Relaxed surfaces of Ba2P (R-3m)

Miller indices refer to the conventional cell with roughly a = 4.7 Å, c = 22.7 Å. A slab's termination, or an adsorbate's site, needn't be the most stable one. Unless it was free, the lattice is the bulk crystal's, which may come from another functional.

A (0001) slab (Ba2P, net moment 0.8 μB), relaxed in RPBE:
3
Lattice="4.6888 0 0 -2.3444 4.0606 0 0 0 19.2058" pbc="T T F"
Ba 0 0 7.9
P 0 2.707 9.603
Ba 2.344 1.354 11.306

A (0001) slab with N added as an adsorbate (Ba6NP3, net moment 1.3 μB), relaxed in RPBE with the first 6 atoms held:
10
Lattice="0 8.1212 0 -7.0332 4.0606 0 0 0 19.2058" pbc="T T F"
Ba 0 0 6.65
Ba -2.344 4.061 6.65
Ba -4.689 8.121 6.65
P -4.689 2.707 8.353
P 0 2.707 8.353
P -2.344 6.768 8.353
Ba -2.455 1.418 10.085
N -4.689 2.707 10.12
Ba -4.689 5.286 10.085
Ba -6.922 9.539 10.085
